Relaxed surfaces of LiAg3 (Pm-3m)

Miller indices refer to the conventional cell with roughly a = 4.0 Å. A slab's termination, or an adsorbate's site, needn't be the most stable one. Unless it was free, the lattice is the bulk crystal's, which may come from another functional.

A (111) slab (21 Ag and 7 Li atoms), relaxed in r2SCAN:
28
Lattice="5.7185 0 0 2.8592 4.9523 0 0 0 28.4074" pbc="T T F"
Li 0 0 7.019
Ag 4.306 2.486 7.264
Ag 7.131 2.486 7.264
Ag 5.718 4.933 7.264
Li 5.718 3.302 9.539
Ag 1.423 0.821 9.555
Ag 4.296 0.821 9.555
Ag 2.859 3.31 9.555
Li 2.859 1.651 11.858
Ag 5.718 1.654 11.871
Ag 4.292 4.125 11.871
Ag 7.145 4.125 11.871
Li 0 0 14.204
Ag 2.859 0 14.204
Ag 1.43 2.476 14.204
Ag 4.289 2.476 14.204
Ag 1.433 0.827 16.536
Ag 4.286 0.827 16.536
Ag 2.859 3.298 16.536
Li 5.718 3.302 16.55
Ag 5.718 1.643 18.853
Li 2.859 1.651 18.868
Ag 4.282 4.131 18.853
Ag 7.155 4.131 18.853
Ag 2.859 0.019 21.144
Ag 1.446 2.466 21.144
Ag 4.272 2.466 21.144
Li 0 0 21.388

A (100) slab (12 Ag and 4 Li atoms), relaxed in r2SCAN with the first 8 atoms held:
16
Lattice="4.0436 0 0 0 4.0436 0 0 0 28.5525" pbc="T T F"
Li 0 0 11.244
Ag 2.022 2.022 11.244
Ag 2.022 0 13.265
Ag 0 2.022 13.265
Li 0 0 15.287
Ag 2.022 2.022 15.287
Ag 2.022 0 17.309
Ag 0 2.022 17.309
Li 0 0 7.03
Ag 2.022 2.022 7.258
Ag 2.022 0 9.202
Ag 0 2.022 9.202
Ag 2.022 2.022 19.339
Li 0 0 19.361
Ag 2.022 0 21.318
Ag 0 2.022 21.318

A (221) slab (48 Ag and 16 Li atoms), relaxed in r2SCAN:
64
Lattice="5.7185 0 0 0 17.1554 0 0 0 25.1829" pbc="T T F"
Ag 1.454 1.423 7.311
Ag 4.264 1.423 7.311
Li 2.859 16.192 7.747
Li 0 7.667 7.844
Ag 0 16.194 7.97
Ag 2.859 7.549 8.122
Ag 1.431 5.217 8.525
Ag 4.287 5.217 8.525
Ag 1.418 13.861 8.601
Ag 4.301 13.861 8.601
Li 0 11.423 9.059
Ag 0 2.89 9.217
Li 2.859 2.881 9.19
Ag 2.859 11.463 9.245
Ag 1.422 9.13 9.876
Ag 4.297 9.13 9.876
Ag 1.431 0.5 9.951
Ag 4.288 0.5 9.951
Ag 0 6.702 10.515
Li 2.859 6.636 10.561
Li 0 15.247 10.577
Ag 2.859 15.27 10.599
Ag 1.423 4.286 11.239
Ag 4.296 4.286 11.239
Ag 1.424 12.862 11.251
Ag 4.294 12.862 11.251
Li 0 1.904 11.948
Ag 2.859 1.923 11.947
Ag 0 10.486 11.923
Li 2.859 10.496 11.923
Ag 1.43 8.096 12.565
Ag 4.289 8.096 12.565
Ag 1.43 16.684 12.618
Ag 4.289 16.684 12.618
Li 0 5.72 13.235
Ag 2.859 5.702 13.236
Ag 0 14.294 13.26
Li 2.859 14.284 13.26
Ag 1.423 3.339 13.944
Ag 4.296 3.339 13.944
Ag 1.424 11.918 13.932
Ag 4.294 11.918 13.932
Li 2.859 0.989 14.622
Li 0 9.533 14.606
Ag 2.859 9.51 14.584
Ag 0 0.922 14.668
Ag 1.431 7.125 15.232
Ag 4.288 7.125 15.232
Ag 1.422 15.65 15.307
Ag 4.297 15.65 15.307
Ag 2.859 13.317 15.938
Ag 0 4.734 15.965
Li 2.859 4.744 15.993
Li 0 13.357 16.124
Ag 1.418 10.919 16.581
Ag 4.301 10.919 16.581
Ag 1.431 2.408 16.658
Ag 4.287 2.408 16.658
Ag 2.859 0.076 17.061
Ag 0 8.586 17.213
Li 0 17.113 17.339
Li 2.859 8.589 17.436
Ag 1.454 6.202 17.872
Ag 4.264 6.202 17.872

A (211) slab (21 Ag and 7 Li atoms), relaxed in r2SCAN with the first 12 atoms held:
28
Lattice="5.7185 0 0 0 7.0037 0 0 0 25.1301" pbc="T T F"
Ag 1.43 2.335 10.502
Ag 4.289 2.335 10.502
Li 0 4.669 11.327
Ag 2.859 4.669 11.327
Ag 1.43 0 12.152
Ag 4.289 0 12.152
Ag 0 2.335 12.978
Li 2.859 2.335 12.978
Ag 1.43 4.669 13.803
Ag 4.289 4.669 13.803
Li 0 0 14.629
Ag 2.859 0 14.629
Ag 1.451 6.98 7.335
Ag 4.268 6.98 7.335
Li 0 2.327 7.879
Ag 2.859 2.288 8.045
Ag 1.422 4.621 8.836
Ag 4.297 4.621 8.836
Ag 0 6.964 9.7
Li 2.859 6.995 9.673
Ag 1.418 2.383 15.464
Ag 4.3 2.383 15.464
Ag 0 4.706 16.299
Li 2.859 4.662 16.46
Ag 1.393 0 17.046
Ag 4.326 0 17.046
Ag 2.859 2.234 17.836
Li 0 2.408 17.988
